Relaxed structures from a DFT study of an O vacancy in a stack of monoclinic HfO2(010) between W(110) electrodes with 5.6 more O per nm²

They can include metastable forms and reference structures, such as a clean host or a free molecule. Learned potentials proposed many of the starting structures, and made any amorphous part.

A periodic cell (Hf56O123W75), relaxed in r2SCAN:
254
Lattice="10.59 0 0 -1.6816 10.0883 0 -0.566 0.2273 30.3975" pbc="T T T"
W 2.5 0.914 0.037
W 5.67 6.901 -0.003
W 10.443 0.103 0.11
W 2.652 3.533 0.054
W 0.252 5.527 0.079
W 3.046 8.844 0.07
W 6.388 0.487 2.136
W 4.438 7.889 2.142
W 9.09 1.159 2.207
W 3.949 2.5 2.222
W 6.648 3.172 2.16
W 9.346 3.838 2.202
W 1.444 4.509 2.24
W 4.177 5.192 2.187
W 6.879 5.862 2.165
W -1.017 6.544 2.2
W 1.682 7.192 2.244
W 7.145 8.555 2.177
W -0.735 9.229 2.242
W 1.98 9.886 2.197
W 1.203 1.837 2.254
W 2.419 0.812 4.445
W 5.157 1.489 4.388
W 7.86 2.155 4.43
W 2.695 3.503 4.431
W 5.418 4.172 4.409
W 8.127 4.853 4.444
W 2.957 6.193 4.41
W 5.663 6.859 4.416
W 8.374 7.536 4.443
W 0.487 8.207 4.45
W 3.215 8.892 4.41
W 5.917 9.55 4.423
W 10.306 0.14 4.458
W -0.036 2.837 4.451
W 0.23 5.514 4.487
W 3.908 2.476 6.614
W 6.639 3.171 6.646
W 4.178 5.154 6.632
W 2.027 9.888 6.62
W 6.378 0.454 6.673
W 9.097 1.149 6.704
W 1.202 1.817 6.654
W 9.343 3.836 6.737
W 1.449 4.496 6.668
W 6.907 5.845 6.654
W 1.748 7.202 6.673
W 4.433 7.853 6.663
W 7.149 8.545 6.686
W -0.75 9.197 6.71
W -1.006 6.51 6.758
W 2.417 0.767 8.822
W 5.139 1.539 8.816
W 5.324 4.178 8.769
W 2.92 6.061 8.847
W 5.601 6.896 8.778
W 0.622 8.251 8.752
W 5.853 9.597 8.828
W 10.331 0.157 8.884
W 7.757 2.134 8.901
W 2.666 3.375 8.894
W 0.375 5.502 8.947
W -0.008 2.849 8.959
W 8.044 4.805 8.987
W 8.219 7.497 9.013
W 3.181 8.828 8.975
O -0.46 7.158 10.119
O 4.907 8.315 10.198
O -0.756 4.486 10.303
O 4.711 5.701 10.408
O 8.191 8.951 10.509
O 7.824 0.741 10.6
O 7.801 3.381 10.626
O -0.259 1.52 10.653
O 1.834 5.864 10.675
O 7.685 6.217 10.711
O 2.417 0.646 10.845
O 5.091 0.907 10.765
O 2.078 8.493 10.762
O 3.071 3.33 10.91
Hf 6.555 2.062 11.609
Hf 1.451 2.208 11.632
Hf 5.964 7.137 11.673
Hf 0.732 7.242 11.803
Hf 9.346 0.1 12.021
Hf 8.437 4.812 12.06
Hf 3.188 4.967 12.055
Hf 2.246 10.093 12.148
O 6.043 8.908 12.649
O 6.682 3.871 12.728
O 1.453 3.944 12.757
O 0.651 8.903 12.896
O -0.688 6.235 12.977
O 4.632 6.314 13.011
O 0.138 1.286 13.15
O 5.397 1.273 13.224
O 8.021 1.336 13.161
O 1.982 6.348 13.245
O 7.243 6.278 13.22
O 2.739 1.351 13.276
O 9.384 3.819 13.54
O 3.324 8.875 13.474
O 8.547 8.93 13.498
O 4.064 3.893 13.582
Hf 0.511 4.913 14.247
Hf 5.808 4.916 14.246
Hf 5.002 9.95 14.179
Hf -0.356 10.004 14.275
Hf 8.513 7.223 14.644
Hf 9.351 2.131 14.69
Hf 4.067 2.161 14.717
Hf 3.244 7.226 14.692
O 0.504 3.186 15.343
O -0.352 8.237 15.34
O 5.008 8.229 15.293
O 5.81 3.203 15.356
O 7.94 0.743 15.683
O 2.641 0.756 15.746
O -0.87 5.802 15.74
O 1.785 5.8 15.722
O 7.084 5.796 15.721
O -0.014 0.75 15.805
O 5.305 0.736 15.801
O 4.437 5.815 15.764
O 7.617 8.237 16.149
O 2.322 8.252 16.146
O 3.156 3.204 16.195
O 8.454 3.188 16.165
Hf 6.719 2.125 16.834
Hf 0.569 7.186 16.826
Hf 5.882 7.179 16.831
Hf 1.42 2.146 16.856
Hf 3.157 4.943 17.273
Hf 8.452 4.932 17.258
Hf 2.329 9.983 17.276
Hf 7.616 9.965 17.277
O 1.42 3.888 17.927
O 6.718 3.874 17.924
O 0.583 8.924 17.921
O 5.871 8.923 17.911
O 0.138 1.266 18.314
O 5.436 1.275 18.312
O -0.711 6.312 18.28
O 4.593 6.315 18.291
O 2.786 1.279 18.381
O 8.081 1.266 18.376
O 1.94 6.333 18.372
O 7.237 6.32 18.378
O 4.064 3.886 18.766
O 9.358 3.875 18.75
O 3.234 8.923 18.759
O 8.512 8.92 18.767
Hf 0.507 4.921 19.424
Hf 5.81 4.918 19.425
Hf -0.322 9.965 19.427
Hf 4.974 9.966 19.432
Hf 4.065 2.143 19.864
Hf 9.358 2.146 19.872
Hf 3.228 7.187 19.859
Hf 8.517 7.184 19.868
O 0.506 3.184 20.516
O 5.799 3.192 20.533
O -0.328 8.227 20.509
O 4.979 8.231 20.522
O 2.64 0.737 20.879
O 7.938 0.739 20.903
O 1.805 5.787 20.87
O 7.088 5.798 20.894
O -0.01 0.75 21.002
O 5.292 0.751 20.981
O -0.847 5.789 20.958
O 4.452 5.8 20.969
O 3.15 3.179 21.337
O 8.424 3.194 21.327
O 2.315 8.24 21.334
O 7.628 8.23 21.375
Hf 1.419 2.116 22.027
Hf 6.716 2.128 22.03
Hf 0.591 7.165 22.002
Hf 5.888 7.18 22.032
Hf 3.185 4.92 22.437
Hf 8.457 4.932 22.456
Hf 2.339 9.968 22.453
Hf 7.62 9.967 22.482
O 1.463 3.852 23.097
O 0.59 8.896 23.131
O 5.882 8.913 23.146
O 6.74 3.842 23.156
O 2.786 1.261 23.485
O 5.439 1.254 23.521
O -0.701 6.33 23.468
O 1.972 6.323 23.482
O 4.62 6.308 23.495
O 0.132 1.233 23.558
O 8.076 1.256 23.56
O 7.26 6.312 23.574
O 9.379 3.841 23.853
O 4.13 3.882 23.916
O 3.25 8.909 23.931
O 8.494 8.903 23.998
Hf 0.516 4.922 24.538
Hf 5.838 4.906 24.623
Hf -0.337 9.894 24.59
Hf 4.959 9.94 24.632
Hf 3.971 2.179 25.011
Hf 3.269 7.158 25.032
Hf 9.27 2.157 25.076
Hf 8.52 7.177 25.126
O 0.373 3.222 25.655
O 4.939 8.245 25.804
O -0.381 8.257 25.839
O 1.864 5.772 25.928
O 2.529 0.759 25.959
O 7.806 0.787 26.093
O -0.797 5.772 26.056
O 4.509 5.795 26.13
O 7.148 5.764 26.086
O 5.168 0.987 26.308
O 2.936 3.211 26.343
O 8.099 3.303 26.283
O 2.275 8.322 26.392
O -0.222 0.873 26.503
O 7.492 8.27 26.573
Hf 0.776 7.011 27.142
Hf 6.522 2.401 27.206
Hf 5.946 7.002 27.222
Hf 1.194 2.339 27.301
Hf 2.03 10.015 27.442
Hf 3.508 4.685 27.676
Hf 8.813 4.8 27.684
Hf 7.316 9.973 27.667
O -0.566 3.185 28.26
O 2.31 1.056 28.446
O 2.434 6.348 28.396
O 4.786 3.062 28.534
O 1.898 3.806 28.485
O -0.266 5.952 28.477
O 7.437 1.098 28.609
O 7.641 6.363 28.65
O 1.005 8.578 28.606
O 7.274 3.736 28.686
O 5.052 5.79 28.698
O 5.733 8.477 28.677
O -1.838 9.032 29.013
O 3.374 10.246 29.037
W -0.551 3 30.261
W -0.116 8.486 30.331
W 5.415 9.827 30.267
W 4.6 1.777 30.361
W 7.431 2.368 30.353
W 4.823 4.397 30.354
W 7.576 5.053 30.368
W 2.375 6.426 30.374
W 7.853 7.685 30.363

A periodic cell (Hf56O123W75), relaxed in r2SCAN:
254
Lattice="10.59 0 0 -1.6816 10.0883 0 -0.566 0.2273 30.3975" pbc="T T T"
W 2.523 0.923 0.039
W 7.992 2.127 0.045
W 8.149 4.829 0
W 5.711 6.914 0.009
W 8.456 7.451 0.005
W 3.128 8.908 0.039
W 10.503 0.11 0.128
W 2.67 3.555 0.059
W 0.287 5.538 0.07
W 6.425 0.495 2.148
W 4.476 7.906 2.147
W 9.139 1.166 2.24
W 3.981 2.512 2.221
W 6.671 3.186 2.187
W 9.384 3.847 2.214
W 1.481 4.527 2.243
W 4.21 5.208 2.189
W 6.912 5.867 2.19
W -0.974 6.55 2.208
W 1.731 7.216 2.242
W 7.193 8.56 2.205
W 2.03 9.906 2.187
W 1.247 1.852 2.262
W -0.687 9.239 2.253
W 5.187 1.5 4.396
W 7.894 2.167 4.444
W 2.728 3.516 4.437
W 5.446 4.184 4.421
W 2.992 6.206 4.417
W 5.694 6.873 4.427
W 3.25 8.905 4.415
W 5.949 9.562 4.435
W 10.345 0.148 4.471
W 2.456 0.822 4.451
W 0 2.849 4.46
W 8.163 4.862 4.456
W 0.268 5.527 4.494
W 8.415 7.543 4.46
W 0.525 8.219 4.457
W 3.936 2.488 6.622
W 4.206 5.166 6.643
W 2.057 9.898 6.629
W 6.406 0.465 6.682
W 9.129 1.158 6.71
W 1.234 1.827 6.661
W 6.667 3.184 6.657
W 9.374 3.846 6.746
W 1.479 4.506 6.673
W 6.935 5.853 6.664
W 1.78 7.215 6.682
W 4.46 7.863 6.672
W 7.177 8.553 6.695
W -0.719 9.204 6.719
W -0.976 6.519 6.766
W 2.442 0.778 8.822
W 5.168 1.554 8.819
W 5.352 4.183 8.784
W 2.941 6.076 8.846
W 5.62 6.904 8.786
W 0.646 8.259 8.759
W 5.886 9.601 8.828
W 10.355 0.163 8.89
W 7.788 2.137 8.905
W 2.693 3.384 8.902
W 0.021 2.856 8.965
W 8.067 4.813 8.992
W 0.399 5.508 8.952
W 8.241 7.505 9.02
W 3.198 8.855 9.001
O -0.443 7.164 10.122
O 4.929 8.325 10.204
O -0.737 4.496 10.314
O 4.734 5.716 10.436
O 8.217 8.956 10.524
O 7.843 0.747 10.61
O 7.823 3.38 10.632
O 5.121 0.837 10.744
O -0.245 1.526 10.658
O 1.848 5.867 10.685
O 7.709 6.225 10.724
O 2.086 8.486 10.781
O 2.432 0.648 10.854
O 3.094 3.328 10.926
Hf 6.548 2.065 11.58
Hf 1.465 2.213 11.626
Hf 5.978 7.138 11.665
Hf 0.739 7.241 11.803
Hf 9.352 0.109 12.017
Hf 3.201 4.978 12.047
Hf 8.444 4.809 12.056
Hf 2.249 10.09 12.148
O 6.684 3.869 12.725
O 6.049 8.912 12.655
O 1.46 3.945 12.76
O 0.658 8.9 12.907
O -0.684 6.238 12.99
O 4.639 6.321 13.024
O 0.141 1.29 13.156
O 5.396 1.277 13.213
O 8.025 1.34 13.173
O 7.247 6.275 13.226
O 2.74 1.35 13.284
O 1.986 6.347 13.254
O 9.387 3.822 13.55
O 3.329 8.876 13.48
O 8.55 8.931 13.505
O 4.065 3.899 13.59
Hf 0.516 4.909 14.239
Hf 5.812 4.915 14.233
Hf 5.007 9.949 14.163
Hf -0.356 10.004 14.266
Hf 8.516 7.221 14.635
Hf 9.349 2.129 14.683
Hf 4.067 2.163 14.707
Hf 3.249 7.224 14.686
O 0.502 3.185 15.348
O -0.356 8.238 15.344
O 5.008 8.233 15.295
O 5.808 3.205 15.357
O 7.934 0.74 15.69
O -0.872 5.801 15.747
O 1.783 5.792 15.731
O 7.081 5.79 15.726
O -0.019 0.747 15.809
O 5.297 0.738 15.8
O 2.633 0.753 15.752
O 4.435 5.814 15.772
O 2.315 8.246 16.146
O 7.61 8.232 16.149
O 3.153 3.196 16.201
O 8.447 3.183 16.169
Hf 1.408 2.14 16.849
Hf 6.708 2.123 16.82
Hf 0.56 7.181 16.814
Hf 5.875 7.176 16.82
Hf 8.441 4.931 17.245
Hf 3.147 4.937 17.26
Hf 2.315 9.981 17.26
Hf 7.603 9.96 17.263
O 1.412 3.877 17.935
O 6.708 3.865 17.931
O 0.572 8.916 17.92
O 5.858 8.921 17.91
O 0.121 1.265 18.317
O 5.417 1.28 18.312
O -0.722 6.307 18.282
O 4.582 6.308 18.294
O 2.77 1.27 18.385
O 8.064 1.26 18.381
O 1.925 6.323 18.378
O 7.225 6.314 18.376
O 4.047 3.882 18.775
O 9.345 3.871 18.752
O 3.217 8.919 18.753
O 8.504 8.911 18.756
Hf 0.494 4.916 19.41
Hf 5.798 4.91 19.415
Hf -0.34 9.951 19.412
Hf 4.951 9.976 19.408
Hf 3.212 7.17 19.837
Hf 4.039 2.136 19.857
Hf 9.332 2.141 19.858
Hf 8.508 7.178 19.853
O 0.475 3.191 20.532
O -0.34 8.213 20.507
O 4.952 8.238 20.493
O 5.772 3.193 20.553
O 2.604 0.73 20.879
O 7.896 0.747 20.916
O 1.799 5.751 20.883
O 7.075 5.799 20.889
O -0.048 0.745 20.988
O 5.26 0.74 20.973
O -0.861 5.778 20.954
O 4.433 5.798 20.97
O 8.4 3.182 21.336
O 2.3 8.214 21.325
O 7.6 8.251 21.345
O 3.129 3.16 21.357
Hf 1.363 2.102 22.007
Hf 6.673 2.123 22.035
Hf 0.575 7.139 21.996
Hf 5.871 7.222 21.966
Hf 3.172 4.896 22.439
Hf 8.456 4.908 22.442
Hf 2.312 9.93 22.425
Hf 7.578 9.982 22.481
O 0.563 8.865 23.12
O 5.844 8.925 23.129
O 1.491 3.797 23.164
O 6.733 3.844 23.188
O 0.071 1.224 23.54
O 2.707 1.208 23.451
O 5.37 1.261 23.509
O -0.709 6.293 23.46
O 1.969 6.292 23.484
O 4.615 6.341 23.459
O 7.239 6.344 23.525
O 8.015 1.254 23.605
O 9.328 3.829 23.886
O 3.224 8.896 23.92
O 4.216 3.875 23.965
O 8.456 8.874 23.968
Hf 5.867 5.097 24.506
Hf 0.487 4.895 24.565
Hf -0.407 9.871 24.56
Hf 4.927 9.932 24.64
Hf 3.783 2.126 24.912
Hf 3.238 7.157 25.047
Hf 8.528 7.163 25.123
Hf 9.149 2.149 25.153
O 0.275 3.216 25.689
O -0.402 8.246 25.815
O 4.927 8.186 25.772
O 2.452 0.769 25.913
O 1.854 5.763 25.945
O 7.14 5.747 26.022
O -0.822 5.749 26.052
O 4.543 5.701 26.097
O 7.769 0.645 26.154
O 5.107 1.195 26.198
O 2.923 3.227 26.309
O 7.798 3.201 26.294
O 2.252 8.344 26.346
O -0.262 0.857 26.478
O 7.521 8.208 26.573
Hf 0.751 7.012 27.166
Hf 5.952 6.976 27.243
Hf 1.124 2.351 27.336
Hf 1.948 10.036 27.418
Hf 6.463 2.177 27.549
Hf 3.42 4.744 27.686
Hf 8.765 4.764 27.696
Hf 7.372 9.886 27.696
O -0.631 3.152 28.252
O 2.26 1.068 28.418
O 4.758 3.136 28.423
O 2.404 6.407 28.379
O 1.846 3.827 28.474
O -0.292 5.908 28.456
O 0.965 8.612 28.529
O 7.624 6.326 28.622
O 5.759 8.496 28.629
O 7.608 1.04 28.696
O 5.007 5.817 28.68
O 7.29 3.699 28.751
O 5.024 0.307 28.859
O -1.779 9.009 29.044
W 4.64 1.826 30.337
W -0.521 3.013 30.298
W -0.035 8.496 30.345
W 5.527 9.773 30.348
W 4.829 4.436 30.351
W 2.395 6.471 30.394

A periodic cell (Hf56O123W75, net moment 1 μB), relaxed in r2SCAN:
254
Lattice="10.59 0 0 -1.6816 10.0883 0 -0.566 0.2273 30.3975" pbc="T T T"
W 2.507 0.916 0.038
W 7.989 2.138 0.001
W 5.688 6.909 0.001
W 10.461 0.102 0.11
W 2.661 3.541 0.052
W 0.265 5.53 0.076
W 3.067 8.861 0.061
W 6.397 0.489 2.138
W 4.451 7.896 2.141
W 9.106 1.161 2.217
W 3.96 2.504 2.22
W 6.655 3.177 2.169
W 9.359 3.841 2.207
W 1.457 4.514 2.239
W 4.189 5.197 2.185
W 6.889 5.864 2.173
W -1.003 6.545 2.202
W 1.697 7.199 2.246
W 7.162 8.559 2.187
W -0.72 9.231 2.244
W 1.995 9.893 2.193
W 1.217 1.841 2.253
W 2.431 0.816 4.446
W 5.166 1.493 4.389
W 7.87 2.158 4.433
W 2.705 3.507 4.431
W 5.426 4.176 4.412
W 8.139 4.855 4.447
W 2.969 6.197 4.41
W 5.673 6.864 4.418
W 8.387 7.538 4.448
W 3.226 8.896 4.41
W 5.928 9.553 4.425
W 10.319 0.142 4.462
W -0.024 2.84 4.453
W 0.242 5.518 4.489
W 0.498 8.21 4.451
W 3.916 2.479 6.615
W 6.647 3.175 6.649
W 4.187 5.157 6.634
W 2.036 9.891 6.621
W 6.387 0.458 6.674
W 9.106 1.152 6.705
W 1.212 1.82 6.656
W 9.353 3.839 6.739
W 1.459 4.498 6.668
W 6.916 5.848 6.656
W 1.758 7.205 6.673
W 4.442 7.856 6.663
W 7.156 8.547 6.687
W -0.741 9.199 6.712
W -0.996 6.513 6.76
W 2.425 0.771 8.822
W 5.145 1.541 8.818
W 5.333 4.18 8.769
W 2.927 6.063 8.847
W 5.606 6.898 8.781
W 0.63 8.254 8.753
W 5.862 9.6 8.829
W 10.336 0.159 8.883
W 7.766 2.135 8.902
W 2.674 3.377 8.895
W 0.381 5.504 8.946
W 0 2.851 8.96
W 8.051 4.81 8.987
W 8.224 7.5 9.015
W 3.188 8.829 8.972
O -0.453 7.161 10.12
O 4.911 8.32 10.198
O -0.749 4.489 10.306
O 4.718 5.707 10.42
O 8.199 8.952 10.514
O 7.828 0.742 10.606
O 7.809 3.383 10.628
O -0.255 1.523 10.654
O 1.841 5.865 10.678
O 7.695 6.22 10.716
O 2.419 0.645 10.849
O 5.093 0.91 10.767
O 2.083 8.495 10.765
O 3.079 3.33 10.914
Hf 6.556 2.066 11.603
Hf 1.456 2.211 11.627
Hf 5.969 7.138 11.666
Hf 0.737 7.244 11.8
Hf 9.349 0.104 12.017
Hf 8.442 4.813 12.057
Hf 3.195 4.971 12.051
Hf 2.249 10.094 12.146
O 6.046 8.91 12.65
O 6.686 3.872 12.73
O 1.458 3.944 12.759
O 0.656 8.902 12.9
O -0.684 6.237 12.98
O 4.636 6.318 13.016
O 0.14 1.288 13.152
O 5.401 1.274 13.226
O 8.025 1.338 13.165
O 1.985 6.349 13.247
O 7.245 6.279 13.221
O 2.741 1.351 13.278
O 9.388 3.821 13.542
O 3.328 8.876 13.474
O 8.55 8.932 13.499
O 4.068 3.895 13.582
Hf 0.514 4.913 14.242
Hf 5.811 4.918 14.24
Hf 5.007 9.949 14.171
Hf -0.354 10.005 14.269
Hf 8.515 7.224 14.638
Hf 9.352 2.132 14.686
Hf 4.069 2.163 14.712
Hf 3.246 7.226 14.688
O 0.503 3.187 15.345
O -0.353 8.239 15.341
O 5.008 8.231 15.294
O 5.809 3.206 15.358
O 7.939 0.742 15.685
O 2.639 0.756 15.748
O -0.87 5.803 15.742
O 1.785 5.798 15.724
O 7.083 5.795 15.722
O -0.015 0.75 15.806
O 5.303 0.738 15.803
O 4.437 5.816 15.766
O 7.614 8.236 16.147
O 2.319 8.251 16.145
O 3.154 3.202 16.195
O 8.451 3.187 16.164
Hf 6.716 2.125 16.827
Hf 0.566 7.185 16.819
Hf 5.879 7.178 16.825
Hf 1.416 2.145 16.851
Hf 8.448 4.932 17.25
Hf 3.154 4.942 17.266
Hf 2.324 9.984 17.268
Hf 7.612 9.964 17.269
O 1.418 3.884 17.93
O 6.716 3.871 17.927
O 0.58 8.921 17.921
O 5.867 8.923 17.91
O 0.133 1.266 18.314
O 5.43 1.278 18.313
O -0.714 6.311 18.279
O 4.589 6.313 18.292
O 2.781 1.276 18.383
O 8.076 1.264 18.376
O 1.935 6.33 18.372
O 7.233 6.318 18.376
O 9.354 3.874 18.748
O 4.06 3.884 18.766
O 3.228 8.923 18.756
O 8.51 8.917 18.761
Hf 0.502 4.921 19.415
Hf 5.806 4.914 19.419
Hf -0.328 9.96 19.419
Hf 4.967 9.97 19.419
Hf 3.22 7.182 19.847
Hf 4.056 2.141 19.86
Hf 9.349 2.144 19.863
Hf 8.514 7.181 19.859
O 0.492 3.187 20.519
O 5.788 3.193 20.542
O -0.333 8.223 20.508
O 4.968 8.235 20.509
O 2.627 0.734 20.881
O 7.924 0.741 20.904
O 1.799 5.779 20.872
O 7.082 5.798 20.891
O -0.023 0.749 20.995
O 5.281 0.748 20.981
O -0.853 5.785 20.955
O 4.443 5.802 20.967
O 3.136 3.175 21.336
O 8.415 3.19 21.327
O 2.309 8.232 21.33
O 7.617 8.236 21.362
Hf 1.397 2.114 22.014
Hf 6.703 2.124 22.029
Hf 0.583 7.158 21.998
Hf 5.881 7.197 22
Hf 3.175 4.913 22.431
Hf 8.458 4.921 22.449
Hf 2.33 9.954 22.441
Hf 7.607 9.971 22.478
O 1.466 3.838 23.112
O 0.58 8.891 23.125
O 5.87 8.916 23.136
O 6.741 3.836 23.17
O 0.112 1.229 23.549
O 2.763 1.251 23.475
O 5.418 1.261 23.524
O -0.706 6.318 23.463
O 1.97 6.314 23.483
O 4.62 6.32 23.48
O 8.058 1.254 23.571
O 7.245 6.316 23.556
O 9.365 3.836 23.863
O 4.153 3.88 23.916
O 3.242 8.904 23.924
O 8.48 8.891 23.985
Hf 0.508 4.914 24.546
Hf 5.847 4.99 24.564
Hf -0.363 9.886 24.582
Hf 4.953 9.934 24.632
Hf 3.902 2.152 24.965
Hf 3.258 7.158 25.039
Hf 9.242 2.149 25.096
Hf 8.524 7.169 25.123
O 0.355 3.216 25.659
O 4.938 8.221 25.787
O -0.388 8.251 25.826
O 2.511 0.765 25.938
O 1.864 5.767 25.937
O 7.802 0.734 26.107
O -0.804 5.762 26.052
O 4.522 5.757 26.116
O 7.143 5.753 26.056
O 5.148 1.054 26.271
O 2.957 3.219 26.333
O 8.022 3.265 26.294
O 2.269 8.331 26.373
O -0.225 0.861 26.488
O 7.508 8.242 26.571
Hf 0.767 7.014 27.15
Hf 5.952 6.989 27.229
Hf 1.176 2.341 27.311
Hf 6.524 2.318 27.334
Hf 2.008 10.022 27.439
Hf 3.464 4.722 27.688
Hf 8.803 4.784 27.69
Hf 7.34 9.937 27.676
O -0.583 3.169 28.254
O 2.302 1.064 28.433
O 2.417 6.377 28.391
O 4.794 3.087 28.468
O 1.874 3.815 28.476
O -0.273 5.937 28.467
O 7.488 1.086 28.621
O 7.633 6.349 28.638
O 5.74 8.495 28.642
O 0.985 8.594 28.569
O 7.283 3.728 28.711
O 5.032 5.804 28.688
O -1.816 9.017 29.022
O 3.359 10.282 28.992
W 4.612 1.797 30.35
W -0.541 3.001 30.272
W 4.826 4.41 30.347
W -0.089 8.488 30.334
W 5.458 9.806 30.288
W 7.58 5.053 30.378
W 2.377 6.443 30.387
W 7.863 7.68 30.378
